Relaxed point defects in Bi6WO12 (R-3)

Each is one defect in a periodic cell, named by the atoms that it adds and removes. Nearby atoms may have rearranged, and its site needn't be the most stable one. Unless it was free, the lattice is the bulk crystal's, which may come from another functional.

W in place of one Bi atom (Bi23O48W5, charge +3), loosely relaxed in r2SCAN+rVV10:
76
Lattice="-5.1788 -8.9699 0 5.1788 -8.9699 0 0 -5.98 12.4191" pbc="T T T"
Bi 1.469 -10.17 0.031
W -5.137 -8.949 0.014
Bi -2.275 -11.573 0.139
Bi 0.764 -14.189 0.187
O -0.645 -10.118 0.502
O -1.297 -13.503 0.574
O 1.856 -12.284 0.575
O -4.591 -10.459 1.101
O 3.669 -8.607 1.127
O -4.067 -7.736 1.119
O 1.383 -6.474 1.931
O -0.596 -4.589 2.036
O -1.331 -7.319 2.121
O -2.013 -11.629 2.483
O 1.363 -10.281 2.533
O 0.634 -13.783 2.636
Bi 2.264 -12.297 2.917
Bi -1.509 -13.688 3.029
Bi -0.802 -9.641 2.982
W -0.028 -6.043 3.115
Bi 1.589 -16.143 3.238
Bi -4.343 -11.112 3.193
Bi 2.886 -8.624 3.166
O 3.952 -10.445 3.698
O -3.252 -9.303 3.703
O 0.393 -7.723 4.047
O -0.71 -16.022 4.147
O -1.643 -5.788 4.23
O 1.032 -5.026 4.227
O -1.227 -12.67 4.996
O 1.427 -12.101 5.057
O -0.496 -10.035 5.27
O -4.457 -10.99 5.764
O 3.35 -8.764 5.827
O 1.115 -16.364 5.895
W -0.785 -16.277 6.102
W -0.027 -11.854 6.177
Bi 3.753 -11.017 6.157
Bi -2.867 -9.467 6.214
Bi 0.629 -8.368 6.214
Bi 2.9 -14.606 6.35
Bi -3.536 -13.097 6.33
O -1.974 -14.99 6.466
O 4.528 -13.157 6.686
O -1.324 -7.57 6.744
O -1.763 -11.476 7.221
O 0.424 -13.194 7.309
O 0.947 -10.497 7.256
O -0.511 -16.652 7.939
O -1.06 -19.278 8.234
O 1.598 -18.386 8.312
O -3.888 -13.606 8.585
O 3.29 -14.63 8.795
O 0.679 -7.779 8.76
Bi 4.444 -12.838 9.217
Bi -2.819 -15.402 9.267
Bi -1.459 -7.756 9.255
W 0.005 -18.075 9.36
Bi 0.76 -14.086 9.433
Bi -2.289 -11.521 9.429
Bi 1.519 -10.16 9.405
O -1.301 -13.445 9.803
O 1.961 -12.304 9.779
O -0.65 -10.145 9.852
O -1.573 -17.596 10.303
O 1.002 -16.749 10.305
O 0.435 -19.502 10.455
O -3.546 -15.241 11.329
O -0.402 -22.366 11.37
O 4.162 -16.092 11.37
O 0.63 -13.81 11.787
O -1.945 -11.612 11.92
O 1.252 -10.503 11.901
Bi -1.554 -13.745 12.329
Bi 2.264 -12.387 12.282
Bi -0.781 -9.83 12.317
